Relaxed structures from a DFT study of IrH(CO)3 adsorbed on Al/Ir-terminated IrAl(110)

They can include metastable forms and reference structures, such as a clean host or a free molecule. Learned potentials proposed many of the starting structures, and made any amorphous part.

A slab (Al32C3HIr33O3), relaxed in rev-vdW-DF2 with the first 32 atoms held:
72
Lattice="10.4141 0 0 -3.4714 9.8185 0 0 0 25" pbc="T T F"
Ir 0.868 1.227 6
Al 3.471 1.227 6
Ir 6.075 1.227 6
Al 8.678 1.227 6
Al 0 3.682 6
Ir 2.603 3.682 6
Al 5.207 3.682 6
Ir 7.81 3.682 6
Ir -0.868 6.136 6
Al 1.736 6.136 6
Ir 4.339 6.136 6
Al 6.943 6.136 6
Al -1.736 8.591 6
Ir 0.868 8.591 6
Al 3.471 8.591 6
Ir 6.075 8.591 6
Al 0 0 8.126
Ir 2.603 0 8.126
Al 5.207 0 8.126
Ir 7.81 0 8.126
Ir -0.868 2.455 8.126
Al 1.736 2.455 8.126
Ir 4.339 2.455 8.126
Al 6.943 2.455 8.126
Al -1.736 4.909 8.126
Ir 0.868 4.909 8.126
Al 3.471 4.909 8.126
Ir 6.075 4.909 8.126
Ir -2.603 7.364 8.126
Al 0 7.364 8.126
Ir 2.603 7.364 8.126
Al 5.207 7.364 8.126
Ir 0.872 1.228 10.188
Ir 6.066 1.235 10.193
Al 8.67 1.227 10.242
Ir 2.604 3.681 10.192
Ir 7.763 3.717 10.238
Al 1.733 6.143 10.246
Ir 4.373 6.105 10.23
Ir 0.857 8.595 10.194
Ir 6.119 8.567 10.234
Al 3.469 1.231 10.253
Al 0 3.684 10.265
Al 5.192 3.669 10.306
Al 6.937 6.138 10.283
Ir -0.923 6.175 10.252
Al -1.726 8.612 10.3
Al 3.465 8.594 10.273
Ir 9.531 2.412 12.248
Ir 7.805 0.031 12.263
Ir 2.634 0.053 12.283
Ir 4.298 2.411 12.287
Ir 0.903 4.933 12.255
Ir 2.569 7.357 12.266
Al -1.626 4.818 12.405
Al 5.095 7.433 12.433
Al 0.001 0.065 12.466
Al 6.906 2.434 12.47
Al 3.429 4.888 12.494
Ir 6.019 4.963 12.486
Al 0.013 7.4 12.488
Ir 7.75 7.425 12.516
Al 1.704 2.477 12.562
Al 1.753 9.805 12.572
C 5.795 5.098 14.442
C 7.549 7.757 14.398
Ir 7.904 5.506 14.553
O 5.074 5.064 15.375
H -1.333 6.16 15.439
O 7.35 8.373 15.376
C 8.206 4.023 15.645
O 8.427 3.116 16.319

A slab (Al32C3HIr33O3), relaxed in rev-vdW-DF2 with the first 32 atoms held:
72
Lattice="10.4141 0 0 -3.4714 9.8185 0 0 0 25" pbc="T T F"
Ir 0.868 1.227 6
Al 3.471 1.227 6
Ir 6.075 1.227 6
Al 8.678 1.227 6
Al 0 3.682 6
Ir 2.603 3.682 6
Al 5.207 3.682 6
Ir 7.81 3.682 6
Ir -0.868 6.136 6
Al 1.736 6.136 6
Ir 4.339 6.136 6
Al 6.943 6.136 6
Al -1.736 8.591 6
Ir 0.868 8.591 6
Al 3.471 8.591 6
Ir 6.075 8.591 6
Al 0 0 8.126
Ir 2.603 0 8.126
Al 5.207 0 8.126
Ir 7.81 0 8.126
Ir -0.868 2.455 8.126
Al 1.736 2.455 8.126
Ir 4.339 2.455 8.126
Al 6.943 2.455 8.126
Al -1.736 4.909 8.126
Ir 0.868 4.909 8.126
Al 3.471 4.909 8.126
Ir 6.075 4.909 8.126
Ir -2.603 7.364 8.126
Al 0 7.364 8.126
Ir 2.603 7.364 8.126
Al 5.207 7.364 8.126
Ir 0.872 1.225 10.191
Ir 6.076 1.228 10.197
Ir 2.602 3.674 10.202
Ir 7.757 3.72 10.233
Ir -0.868 6.135 10.197
Ir 4.355 6.125 10.238
Ir 0.914 8.559 10.217
Ir 6.082 8.596 10.202
Al 3.472 1.2 10.257
Al 8.683 1.25 10.254
Al -0.019 3.67 10.254
Al 5.189 3.671 10.293
Al 1.736 6.118 10.287
Al 6.946 6.157 10.293
Al -1.71 8.6 10.256
Al 3.489 8.597 10.288
Ir 7.837 0.07 12.259
Ir 4.321 2.376 12.264
Ir 9.537 2.461 12.268
Ir 0.813 4.861 12.259
Ir -2.535 7.409 12.263
Ir 2.594 7.368 12.349
Ir -0.855 9.81 12.274
Al 3.382 4.8 12.438
Ir 6.091 4.901 12.425
Al 5.279 7.487 12.44
Al 0.035 0.047 12.546
Al 1.703 2.406 12.546
Al 6.942 2.458 12.507
Al 8.677 4.909 12.506
Al 0.033 7.367 12.54
Al 1.744 9.785 12.54
H 2.848 7.173 14.047
Ir 4.411 6.083 14.403
C 6.114 4.918 14.489
O 6.786 4.48 15.357
C 3.326 4.963 15.522
C 5.042 7.502 15.531
O 2.68 4.329 16.235
O 5.375 8.343 16.245

A slab (Al32C3HIr33O3), relaxed in rev-vdW-DF2 with the first 32 atoms held:
72
Lattice="10.4141 0 0 -3.4714 9.8185 0 0 0 25" pbc="T T F"
Ir 0.868 1.227 6
Al 3.471 1.227 6
Ir 6.075 1.227 6
Al 8.678 1.227 6
Al 0 3.682 6
Ir 2.603 3.682 6
Al 5.207 3.682 6
Ir 7.81 3.682 6
Ir -0.868 6.136 6
Al 1.736 6.136 6
Ir 4.339 6.136 6
Al 6.943 6.136 6
Al -1.736 8.591 6
Ir 0.868 8.591 6
Al 3.471 8.591 6
Ir 6.075 8.591 6
Al 0 0 8.126
Ir 2.603 0 8.126
Al 5.207 0 8.126
Ir 7.81 0 8.126
Ir -0.868 2.455 8.126
Al 1.736 2.455 8.126
Ir 4.339 2.455 8.126
Al 6.943 2.455 8.126
Al -1.736 4.909 8.126
Ir 0.868 4.909 8.126
Al 3.471 4.909 8.126
Ir 6.075 4.909 8.126
Ir -2.603 7.364 8.126
Al 0 7.364 8.126
Ir 2.603 7.364 8.126
Al 5.207 7.364 8.126
Ir 0.858 1.225 10.199
Ir 6.014 1.273 10.238
Ir 7.811 3.684 10.2
Ir -0.83 6.111 10.218
Ir 4.334 6.138 10.205
Al -1.747 8.577 10.248
Ir 0.866 8.595 10.192
Ir 6.067 8.596 10.19
Al 3.45 1.219 10.285
Al 8.666 1.227 10.265
Al 0.001 3.675 10.298
Ir 2.619 3.671 10.276
Al 5.204 3.707 10.294
Al 1.748 6.144 10.285
Al 6.947 6.148 10.253
Al 3.475 8.612 10.252
Ir 7.792 0.015 12.269
Ir 9.519 2.429 12.292
Ir 6.102 4.96 12.276
Ir 2.631 7.426 12.262
Ir 7.801 7.369 12.262
Ir -0.9 9.757 12.265
Al 1.676 2.327 12.409
Al 6.976 2.478 12.448
Ir 0.82 4.991 12.42
Al 1.721 9.79 12.447
Ir 4.312 2.47 12.533
Al 8.654 4.924 12.481
Al 3.533 5.013 12.502
Al -0.019 7.391 12.492
Al 5.225 7.409 12.565
Al 6.9 9.782 12.567
C 4.766 2.168 14.328
Ir 2.139 3.826 14.394
C 0.67 5.149 14.498
H 3.42 4.552 15.013
O 0.042 5.754 15.299
O 5.104 1.958 15.417
C 2.174 2.871 16.02
O 2.158 2.29 17.015

A slab (Al32C3HIr33O3), relaxed in rev-vdW-DF2 with the first 32 atoms held:
72
Lattice="10.4141 0 0 -3.4714 9.8185 0 0 0 25" pbc="T T F"
Ir 0.868 1.227 6
Al 3.471 1.227 6
Ir 6.075 1.227 6
Al 8.678 1.227 6
Al 0 3.682 6
Ir 2.603 3.682 6
Al 5.207 3.682 6
Ir 7.81 3.682 6
Ir -0.868 6.136 6
Al 1.736 6.136 6
Ir 4.339 6.136 6
Al 6.943 6.136 6
Al -1.736 8.591 6
Ir 0.868 8.591 6
Al 3.471 8.591 6
Ir 6.075 8.591 6
Al 0 0 8.126
Ir 2.603 0 8.126
Al 5.207 0 8.126
Ir 7.81 0 8.126
Ir -0.868 2.455 8.126
Al 1.736 2.455 8.126
Ir 4.339 2.455 8.126
Al 6.943 2.455 8.126
Al -1.736 4.909 8.126
Ir 0.868 4.909 8.126
Al 3.471 4.909 8.126
Ir 6.075 4.909 8.126
Ir -2.603 7.364 8.126
Al 0 7.364 8.126
Ir 2.603 7.364 8.126
Al 5.207 7.364 8.126
Ir 0.863 1.227 10.188
Al 3.479 1.228 10.242
Ir 6.083 1.22 10.193
Ir 2.558 3.707 10.234
Ir 7.821 3.678 10.194
Al 6.945 6.13 10.246
Ir 4.304 6.168 10.23
Ir 0.914 8.557 10.238
Ir 6.074 8.593 10.192
Al 8.68 1.224 10.253
Al -0.011 3.662 10.3
Al 5.213 3.68 10.273
Ir -0.813 6.099 10.252
Al 1.74 6.136 10.283
Al -1.736 8.59 10.265
Al 3.485 8.604 10.306
Ir 2.616 0.044 12.248
Ir 7.85 0.044 12.287
Ir 4.343 2.425 12.263
Ir 9.515 2.402 12.284
Ir 6.108 4.917 12.266
Ir 7.774 7.341 12.255
Al 3.582 4.841 12.434
Al -0.112 7.457 12.405
Al 5.242 0.021 12.47
Al 1.733 2.391 12.465
Ir 0.925 4.85 12.515
Al 8.663 4.874 12.488
Ir 2.658 7.311 12.486
Al 5.248 7.385 12.494
Al 6.923 2.468 12.572
Al -3.441 9.797 12.561
C 1.127 4.518 14.397
C 2.88 7.177 14.442
Ir 0.771 6.767 14.553
O 1.326 3.902 15.375
H -0.406 6.114 15.438
O 3.601 7.212 15.376
C 0.468 8.248 15.649
O 0.246 9.152 16.326

A slab (Al32C3HIr33O3), relaxed in rev-vdW-DF2 with the first 32 atoms held:
72
Lattice="10.4141 0 0 -3.4714 9.8185 0 0 0 25" pbc="T T F"
Ir 0.868 1.227 6
Al 3.471 1.227 6
Ir 6.075 1.227 6
Al 8.678 1.227 6
Al 0 3.682 6
Ir 2.603 3.682 6
Al 5.207 3.682 6
Ir 7.81 3.682 6
Ir -0.868 6.136 6
Al 1.736 6.136 6
Ir 4.339 6.136 6
Al 6.943 6.136 6
Al -1.736 8.591 6
Ir 0.868 8.591 6
Al 3.471 8.591 6
Ir 6.075 8.591 6
Al 0 0 8.126
Ir 2.603 0 8.126
Al 5.207 0 8.126
Ir 7.81 0 8.126
Ir -0.868 2.455 8.126
Al 1.736 2.455 8.126
Ir 4.339 2.455 8.126
Al 6.943 2.455 8.126
Al -1.736 4.909 8.126
Ir 0.868 4.909 8.126
Al 3.471 4.909 8.126
Ir 6.075 4.909 8.126
Ir -2.603 7.364 8.126
Al 0 7.364 8.126
Ir 2.603 7.364 8.126
Al 5.207 7.364 8.126
Ir 0.884 1.205 10.203
Ir 6.037 1.248 10.25
Ir 2.637 3.668 10.213
Ir 7.802 3.686 10.194
Ir -0.872 6.138 10.19
Al 1.729 6.141 10.245
Ir 4.337 6.135 10.195
Ir 0.844 8.619 10.226
Ir 6.068 8.587 10.184
Al 3.475 1.231 10.304
Al 8.687 1.229 10.257
Al -0.001 3.678 10.267
Al 5.211 3.694 10.305
Al 6.936 6.137 10.253
Al -1.761 8.573 10.264
Al 3.467 8.6 10.275
Ir 7.88 0.022 12.267
Ir 9.538 2.44 12.269
Ir 0.86 4.944 12.259
Ir 6.1 4.952 12.282
Ir 2.601 7.319 12.256
Ir 7.761 7.347 12.261
Ir -0.978 9.808 12.345
Al 1.669 2.521 12.403
Ir 4.301 2.498 12.464
Al 6.95 2.49 12.476
Al -1.719 4.907 12.53
Al 3.476 4.927 12.508
Al -0.018 7.37 12.48
Al 5.192 7.39 12.525
Al 1.844 9.756 12.549
Al 10.362 0.007 12.924
C 1.957 0.306 14.279
H 5.604 0.231 14.505
C 4.217 2.514 14.522
Ir 3.921 0.485 14.607
O 0.794 0.204 14.727
O 4.289 3.329 15.377
C 4.108 0.173 16.446
O 0.777 9.76 17.567
